Relaxed structures from a DFT study of CH2NH adsorbed on Si-terminated Mo3Si(110)

They can include metastable forms and reference structures, such as a clean host or a free molecule. Learned potentials proposed many of the starting structures, and made any amorphous part.

A slab (CH3Mo48NSi24), relaxed in rev-vdW-DF2 with the first 32 atoms held:
77
Lattice="11.9807 0 0 -3.9936 11.2955 0 0 0 22.5" pbc="T T F"
Si 5.99 0 6
Si 9.984 1.412 6
Si 1.997 2.824 6
Si 5.99 4.236 6
Si -1.997 5.648 6
Si 1.997 7.06 6
Si 5.99 8.472 6
Si -1.997 9.884 6
Mo 0.499 0.706 6.865
Mo 3.494 0.706 6.865
Mo -0.499 3.53 6.865
Mo 8.486 3.53 6.865
Mo 4.493 6.354 6.865
Mo 7.488 6.354 6.865
Mo 0.499 9.178 6.865
Mo 3.494 9.178 6.865
Mo 7.987 0.706 7.729
Mo 5.99 2.118 7.729
Mo 3.994 3.53 7.729
Mo 1.997 4.942 7.729
Mo 0 6.354 7.729
Mo -1.997 7.766 7.729
Mo 7.987 9.178 7.729
Mo 5.99 10.589 7.729
Mo 1.498 2.118 8.594
Mo 10.483 2.118 8.594
Mo 6.489 4.942 8.594
Mo 9.485 4.942 8.594
Mo 2.496 7.766 8.594
Mo 5.491 7.766 8.594
Mo -1.498 10.589 8.594
Mo 1.498 10.589 8.594
Si 0.013 0.008 9.429
Si 3.991 1.41 9.42
Si 7.988 2.846 9.441
Si -0.005 4.228 9.437
Si 4.006 5.653 9.445
Si 7.986 7.053 9.428
Si 0.013 8.488 9.442
Si 3.981 9.872 9.442
Mo 9.422 0.62 10.311
Mo 6.526 0.796 10.316
Mo 2.557 3.61 10.317
Mo 1.455 6.264 10.319
Mo -1.434 6.441 10.317
Mo -2.549 9.094 10.32
Mo 6.551 9.265 10.315
Mo 5.415 3.44 10.38
Mo -0.011 2.105 11.135
Mo 6.009 6.373 11.134
Mo 2.004 0.707 11.156
Mo 9.995 3.534 11.16
Mo 8.025 4.971 11.158
Mo 4.001 7.767 11.171
Mo 2.001 9.173 11.163
Mo 0.012 10.598 11.176
Mo 7.556 2.187 12.077
Mo 0.468 4.874 12.111
Mo 3.581 5.022 12.137
Mo 8.453 7.705 12.111
Mo -0.436 7.837 12.104
Mo 4.458 10.535 12.108
Mo 7.539 10.652 12.097
Mo 4.351 1.975 12.201
Si 6.059 0.062 12.698
Si 9.949 1.348 12.682
Si 1.971 2.882 12.654
Si 6.083 4.245 12.672
Si -1.919 5.723 12.694
Si 1.969 6.982 12.705
Si 6.045 8.532 12.686
Si -2.036 9.819 12.688
N 4.768 4.299 13.93
C 4.482 2.874 14.277
H 4.846 4.947 14.726
H 5.313 2.446 14.862
H 3.562 2.82 14.879

A slab (CH3Mo48NSi24), relaxed in rev-vdW-DF2 with the first 32 atoms held:
77
Lattice="11.9807 0 0 -3.9936 11.2955 0 0 0 22.5" pbc="T T F"
Si 5.99 0 6
Si 9.984 1.412 6
Si 1.997 2.824 6
Si 5.99 4.236 6
Si -1.997 5.648 6
Si 1.997 7.06 6
Si 5.99 8.472 6
Si -1.997 9.884 6
Mo 0.499 0.706 6.865
Mo 3.494 0.706 6.865
Mo -0.499 3.53 6.865
Mo 8.486 3.53 6.865
Mo 4.493 6.354 6.865
Mo 7.488 6.354 6.865
Mo 0.499 9.178 6.865
Mo 3.494 9.178 6.865
Mo 7.987 0.706 7.729
Mo 5.99 2.118 7.729
Mo 3.994 3.53 7.729
Mo 1.997 4.942 7.729
Mo 0 6.354 7.729
Mo -1.997 7.766 7.729
Mo 7.987 9.178 7.729
Mo 5.99 10.589 7.729
Mo 1.498 2.118 8.594
Mo 10.483 2.118 8.594
Mo 6.489 4.942 8.594
Mo 9.485 4.942 8.594
Mo 2.496 7.766 8.594
Mo 5.491 7.766 8.594
Mo -1.498 10.589 8.594
Mo 1.498 10.589 8.594
Si 0.011 0.027 9.447
Si 4.004 1.416 9.446
Si 7.985 2.836 9.442
Si -0.011 4.212 9.445
Si 4.01 5.655 9.434
Si 7.993 7.06 9.416
Si -0.006 8.478 9.414
Si 3.993 9.877 9.434
Mo 9.412 0.645 10.325
Mo 6.547 0.781 10.331
Mo 2.571 3.585 10.317
Mo 1.432 6.252 10.309
Mo -1.44 6.436 10.316
Mo -2.558 9.103 10.322
Mo 6.552 9.277 10.313
Mo 5.449 3.442 10.414
Mo 8 4.966 11.135
Mo 6.014 6.434 11.113
Mo 1.973 9.129 11.1
Mo -0.013 10.589 11.136
Mo 2.005 0.723 11.186
Mo 0.003 2.126 11.178
Mo 9.971 3.521 11.18
Mo 3.986 7.777 11.151
Mo 0.457 4.87 12.109
Mo 3.527 5.036 12.053
Mo 8.441 7.712 12.105
Mo -0.46 7.832 12.098
Mo 4.432 10.523 12.107
Mo 7.529 10.672 12.111
Mo 4.552 1.982 12.232
Mo 7.472 2.208 12.15
Si 9.902 1.357 12.711
Si 2.103 2.895 12.712
Si 5.987 4.533 12.716
Si -1.952 5.713 12.686
Si 1.937 7.001 12.676
Si 6.037 8.569 12.691
Si -2.043 9.828 12.689
Si 2.026 11.139 12.655
N 6.058 2.353 13.848
C 6.076 3.717 14.433
H 6.145 1.623 14.564
H 7.007 3.918 14.99
H 5.205 3.913 15.082

A slab (CH3Mo48NSi24), relaxed in rev-vdW-DF2 with the first 32 atoms held:
77
Lattice="11.9807 0 0 -3.9936 11.2955 0 0 0 22.5" pbc="T T F"
Si 5.99 0 6
Si 9.984 1.412 6
Si 1.997 2.824 6
Si 5.99 4.236 6
Si -1.997 5.648 6
Si 1.997 7.06 6
Si 5.99 8.472 6
Si -1.997 9.884 6
Mo 0.499 0.706 6.865
Mo 3.494 0.706 6.865
Mo -0.499 3.53 6.865
Mo 8.486 3.53 6.865
Mo 4.493 6.354 6.865
Mo 7.488 6.354 6.865
Mo 0.499 9.178 6.865
Mo 3.494 9.178 6.865
Mo 7.987 0.706 7.729
Mo 5.99 2.118 7.729
Mo 3.994 3.53 7.729
Mo 1.997 4.942 7.729
Mo 0 6.354 7.729
Mo -1.997 7.766 7.729
Mo 7.987 9.178 7.729
Mo 5.99 10.589 7.729
Mo 1.498 2.118 8.594
Mo 10.483 2.118 8.594
Mo 6.489 4.942 8.594
Mo 9.485 4.942 8.594
Mo 2.496 7.766 8.594
Mo 5.491 7.766 8.594
Mo -1.498 10.589 8.594
Mo 1.498 10.589 8.594
Si 0.003 0.007 9.437
Si 3.993 1.401 9.437
Si 8 2.838 9.438
Si -0.009 4.224 9.429
Si 4.009 5.654 9.428
Si 7.97 7.056 9.448
Si 0.014 8.487 9.436
Si 3.984 9.887 9.445
Mo 9.42 0.619 10.315
Mo 6.574 0.77 10.323
Mo 5.435 3.451 10.317
Mo 2.56 3.616 10.316
Mo 1.432 6.269 10.319
Mo -1.442 6.443 10.311
Mo -2.558 9.094 10.308
Mo 6.499 9.271 10.344
Mo 3.972 7.746 11.097
Mo 2.006 0.718 11.153
Mo 0.005 2.129 11.154
Mo 9.989 3.534 11.155
Mo 7.992 4.957 11.166
Mo 5.988 6.363 11.177
Mo 2.001 9.179 11.172
Mo -0.001 10.596 11.157
Mo 4.451 2.062 12.108
Mo 7.554 2.193 12.085
Mo 0.449 4.872 12.093
Mo 3.542 5.008 12.106
Mo 8.469 7.715 12.126
Mo -0.453 7.827 12.096
Mo 7.552 10.684 12.053
Mo 4.37 10.473 12.302
Si 6.013 0.087 12.701
Si 9.935 1.339 12.675
Si 2.046 2.894 12.688
Si 5.951 4.175 12.688
Si -1.947 5.71 12.688
Si 1.957 6.993 12.687
Si 6.128 8.486 12.744
Si -2.032 9.828 12.677
N 4.847 8.97 13.933
H 4.064 8.314 14.042
C 4.654 10.251 14.496
H 5.553 10.713 14.909
H 3.771 10.32 15.137

A slab (CH3Mo48NSi24), relaxed in rev-vdW-DF2 with the first 32 atoms held:
77
Lattice="11.9807 0 0 -3.9936 11.2955 0 0 0 22.5" pbc="T T F"
Si 5.99 0 6
Si 9.984 1.412 6
Si 1.997 2.824 6
Si 5.99 4.236 6
Si -1.997 5.648 6
Si 1.997 7.06 6
Si 5.99 8.472 6
Si -1.997 9.884 6
Mo 0.499 0.706 6.865
Mo 3.494 0.706 6.865
Mo -0.499 3.53 6.865
Mo 8.486 3.53 6.865
Mo 4.493 6.354 6.865
Mo 7.488 6.354 6.865
Mo 0.499 9.178 6.865
Mo 3.494 9.178 6.865
Mo 7.987 0.706 7.729
Mo 5.99 2.118 7.729
Mo 3.994 3.53 7.729
Mo 1.997 4.942 7.729
Mo 0 6.354 7.729
Mo -1.997 7.766 7.729
Mo 7.987 9.178 7.729
Mo 5.99 10.589 7.729
Mo 1.498 2.118 8.594
Mo 10.483 2.118 8.594
Mo 6.489 4.942 8.594
Mo 9.485 4.942 8.594
Mo 2.496 7.766 8.594
Mo 5.491 7.766 8.594
Mo -1.498 10.589 8.594
Mo 1.498 10.589 8.594
Si 0.011 0.009 9.439
Si 3.986 1.399 9.434
Si 7.996 2.836 9.434
Si -0.014 4.224 9.437
Si 3.998 5.662 9.439
Si 7.981 7.042 9.437
Si 0 8.472 9.444
Si 3.983 9.872 9.434
Mo 9.425 0.62 10.316
Mo 6.549 0.79 10.321
Mo 5.43 3.445 10.316
Mo 2.556 3.616 10.314
Mo 1.418 6.287 10.315
Mo -1.436 6.441 10.328
Mo -2.533 9.08 10.314
Mo 6.551 9.263 10.314
Mo 2 0.712 11.154
Mo -0.005 2.113 11.158
Mo 9.977 3.525 11.159
Mo 7.985 4.934 11.159
Mo 5.987 6.348 11.158
Mo 3.997 7.77 11.154
Mo 1.994 9.179 11.164
Mo 0.002 10.588 11.163
Mo 4.447 2.054 12.102
Mo 7.538 2.189 12.1
Mo 0.44 4.86 12.076
Mo 3.541 4.993 12.109
Mo 8.428 7.683 12.076
Mo 4.447 10.525 12.102
Mo 7.52 10.651 12.109
Mo -0.392 7.918 12.245
Si 6.037 0.066 12.693
Si 9.936 1.349 12.69
Si 2.037 2.885 12.683
Si 5.946 4.17 12.69
Si -1.942 5.726 12.684
Si 1.983 6.964 12.667
Si 6.034 8.53 12.683
Si -2.083 9.84 12.665
N -0.226 8.165 14.396
H 0.366 8.989 14.571
H -1.286 6.711 15.38
C -0.648 7.595 15.467
H -0.383 7.974 16.459

A slab (CH3Mo48NSi24), relaxed in rev-vdW-DF2 with the first 32 atoms held:
77
Lattice="11.9807 0 0 -3.9936 11.2955 0 0 0 22.5" pbc="T T F"
Si 5.99 0 6
Si 9.984 1.412 6
Si 1.997 2.824 6
Si 5.99 4.236 6
Si -1.997 5.648 6
Si 1.997 7.06 6
Si 5.99 8.472 6
Si -1.997 9.884 6
Mo 0.499 0.706 6.865
Mo 3.494 0.706 6.865
Mo -0.499 3.53 6.865
Mo 8.486 3.53 6.865
Mo 4.493 6.354 6.865
Mo 7.488 6.354 6.865
Mo 0.499 9.178 6.865
Mo 3.494 9.178 6.865
Mo 7.987 0.706 7.729
Mo 5.99 2.118 7.729
Mo 3.994 3.53 7.729
Mo 1.997 4.942 7.729
Mo 0 6.354 7.729
Mo -1.997 7.766 7.729
Mo 7.987 9.178 7.729
Mo 5.99 10.589 7.729
Mo 1.498 2.118 8.594
Mo 10.483 2.118 8.594
Mo 6.489 4.942 8.594
Mo 9.485 4.942 8.594
Mo 2.496 7.766 8.594
Mo 5.491 7.766 8.594
Mo -1.498 10.589 8.594
Mo 1.498 10.589 8.594
Si 0.003 0.014 9.44
Si 3.988 1.393 9.436
Si 7.986 2.824 9.442
Si -0.01 4.223 9.434
Si 4.004 5.656 9.439
Si 7.979 7.045 9.435
Si 0.008 8.483 9.434
Si 3.98 9.872 9.436
Mo 9.403 0.639 10.318
Mo 6.553 0.796 10.332
Mo 5.451 3.433 10.312
Mo 2.557 3.613 10.315
Mo 1.437 6.266 10.316
Mo -1.44 6.436 10.322
Mo -2.558 9.092 10.315
Mo 6.55 9.264 10.315
Mo 1.992 0.699 11.158
Mo 0.004 2.121 11.156
Mo 9.982 3.53 11.161
Mo 7.985 4.934 11.166
Mo 5.992 6.357 11.152
Mo 3.99 7.759 11.157
Mo 1.99 9.172 11.156
Mo -0.002 10.582 11.159
Mo 4.437 2.033 12.079
Mo 0.453 4.876 12.102
Mo 3.529 5.004 12.106
Mo 8.442 7.699 12.101
Mo -0.451 7.834 12.099
Mo 4.429 10.501 12.075
Mo 7.535 10.639 12.109
Mo 7.593 2.269 12.254
Si 6.045 0.071 12.687
Si 9.97 1.324 12.665
Si 2.043 2.882 12.684
Si 5.907 4.188 12.669
Si -1.954 5.706 12.693
Si 1.949 6.995 12.688
Si 6.032 8.529 12.684
Si -2.041 9.816 12.688
N 7.77 2.302 14.433
H 7.825 1.367 14.854
H 7.828 4.297 14.933
C 7.864 3.263 15.285
H 7.999 3.065 16.353
